Relaxed structures from a DFT study of C on N's site next to a vacancy of O in Si2N2O (Cmc21)

They can include metastable forms, forms that only their symmetry keeps from distorting, and reference structures, such as a clean host or a free molecule. Many lattices were held, and may come from another functional. Learned potentials proposed many of the starting structures, and made any amorphous part.

A supercell with the defect (1 C, 63 N, 31 O and 64 Si atoms, charge -1), relaxed in r2SCAN:
159
Lattice="4.4423 8.2515 -9.7118 -4.4423 -8.2515 -9.7118 -13.327 -2.7505 0" pbc="T T T"
N -1.931 -0.67 -18.674
Si -11.735 -3.587 -17.013
Si -10.45 -0.828 -17.005
Si -7.288 -0.838 -17.003
Si -1.559 -0.821 -17.001
O -13.318 -3.877 -16.754
O -8.869 -1.15 -16.786
N -6.362 -2.084 -16.254
N -2.473 -2.075 -16.251
N -11.369 -2.068 -16.243
N -6.931 0.674 -16.245
N -1.958 0.679 -16.241
Si -10.459 -4.673 -14.562
Si -7.309 -4.671 -14.572
Si -11.76 -1.928 -14.578
Si -6.006 -1.933 -14.579
Si -2.858 -1.929 -14.581
Si -10.459 0.823 -14.573
Si -7.305 0.821 -14.569
Si -1.586 0.828 -14.567
O -8.88 -4.344 -14.318
O -4.432 -1.61 -14.34
O -8.883 1.13 -14.337
O -0.01 1.148 -14.337
N -10.829 -6.182 -13.797
N -11.384 -3.426 -13.799
N -6.377 -3.436 -13.814
N -2.487 -3.43 -13.814
N -10.851 -0.679 -13.819
N -6.937 -0.698 -13.835
N -1.952 -0.681 -13.812
N -6.397 2.066 -13.809
N -2.521 2.061 -13.81
Si -10.457 -0.842 -12.154
Si -7.343 -0.844 -12.167
Si -10.464 -6.32 -12.13
Si -7.317 -6.321 -12.141
Si -11.77 -3.568 -12.132
Si -6.013 -3.571 -12.137
Si -2.868 -3.569 -12.141
Si -1.591 -0.817 -12.134
Si -6.076 1.915 -12.106
Si -2.915 1.918 -12.135
Si -1.552 4.652 -12.135
Si 1.611 4.651 -12.125
O -8.902 -1.259 -11.95
O -8.889 -6.633 -11.879
O -13.345 -3.897 -11.889
O -4.439 -3.906 -11.9
O -4.487 1.574 -11.893
O 0.028 4.321 -11.889
N -11.37 -7.576 -11.376
N -15.253 -7.549 -11.389
N -10.848 -4.813 -11.376
N -6.937 -4.815 -11.385
N -11.407 -2.054 -11.381
N -6.39 -2.061 -11.394
N -2.525 -2.055 -11.383
N -10.742 0.68 -11.392
N -7.088 0.681 -11.432
N -1.962 0.691 -11.381
N -2.511 3.427 -11.39
N -6.385 3.467 -11.428
N 1.972 6.173 -11.392
Si -16.199 -10.147 -9.717
Si -14.894 -7.403 -9.713
Si -11.737 -7.429 -9.706
Si -6.017 -7.413 -9.719
Si -10.467 -4.661 -9.707
Si -7.316 -4.67 -9.713
Si -11.745 -1.892 -9.703
Si -6.069 -1.903 -9.708
Si -2.908 -1.902 -9.71
Si -10.164 0.8 -9.732
Si -7.568 0.814 -9.731
Si -1.582 0.847 -9.707
Si -6.069 3.557 -9.72
Si -2.914 3.585 -9.717
Si -1.533 6.303 -9.708
Si 1.651 6.29 -9.711
O -13.313 -7.112 -9.458
O -4.45 -7.058 -9.493
O -8.891 -4.343 -9.475
O -4.484 -1.583 -9.454
O -0.002 1.17 -9.456
O -4.473 3.932 -9.499
O 0.059 6.534 -9.447
N -15.28 -8.902 -8.96
N -11.324 -8.934 -8.958
N -10.831 -6.173 -8.952
N -6.953 -6.183 -8.959
N -11.391 -3.419 -8.955
N -6.383 -3.44 -8.962
N -2.498 -3.41 -8.962
N -10.762 -0.682 -8.959
N -7.091 -0.736 -8.975
N -1.965 -0.668 -8.959
C -6.565 2.051 -8.98
N -2.523 2.077 -8.956
N -1.96 4.809 -8.964
N 2.164 4.812 -8.963
N -6.93 4.875 -8.965
Si -10.464 -6.322 -7.279
Si -7.316 -6.327 -7.284
Si -11.767 -3.572 -7.284
Si -6.013 -3.582 -7.289
Si -2.866 -3.578 -7.289
Si -10.445 -0.837 -7.277
Si -7.327 -0.836 -7.275
Si -1.589 -0.821 -7.287
Si -6.069 1.915 -7.312
Si -2.904 1.929 -7.282
Si -1.541 4.657 -7.305
Si 1.646 4.665 -7.323
O 0.053 4.352 -7.146
O -8.89 -6.64 -7.036
O -13.342 -3.897 -7.048
O -4.438 -3.911 -7.047
O -8.891 -1.176 -6.961
O -4.465 1.638 -6.995
N -15.264 -7.567 -6.536
N -10.845 -4.816 -6.525
N -6.934 -4.824 -6.526
N -11.405 -2.059 -6.536
N -6.383 -2.079 -6.529
N -2.501 -2.071 -6.528
N -6.93 0.645 -6.489
N -10.803 0.676 -6.521
N -1.963 0.685 -6.533
N -6.401 3.436 -6.501
N -2.463 3.429 -6.525
Si -7.316 -4.676 -4.853
Si -11.763 -1.912 -4.861
Si -6.013 -1.932 -4.854
Si -2.867 -1.93 -4.853
Si -1.584 0.833 -4.864
Si -10.468 -4.676 -4.847
Si -10.442 0.826 -4.849
Si -7.299 0.813 -4.838
O -8.89 -4.343 -4.623
O -4.439 -1.611 -4.608
O -8.874 1.142 -4.577
O -0.01 1.165 -4.62
N -11.394 -3.419 -4.116
N -6.376 -3.445 -4.096
N -2.487 -3.435 -4.097
N -10.829 -0.679 -4.099
N -6.928 -0.696 -4.08
N -1.948 -0.678 -4.107
N -2.505 2.07 -4.101
Si -11.75 -3.554 -2.439
Si -10.447 -0.816 -2.427
Si -7.295 -0.84 -2.412
Si -1.573 -0.819 -2.436
O -13.327 -3.87 -2.192
O -8.874 -1.151 -2.173
N -6.353 -2.079 -1.669
N -11.39 -2.04 -1.683
N -1.96 0.683 -1.677
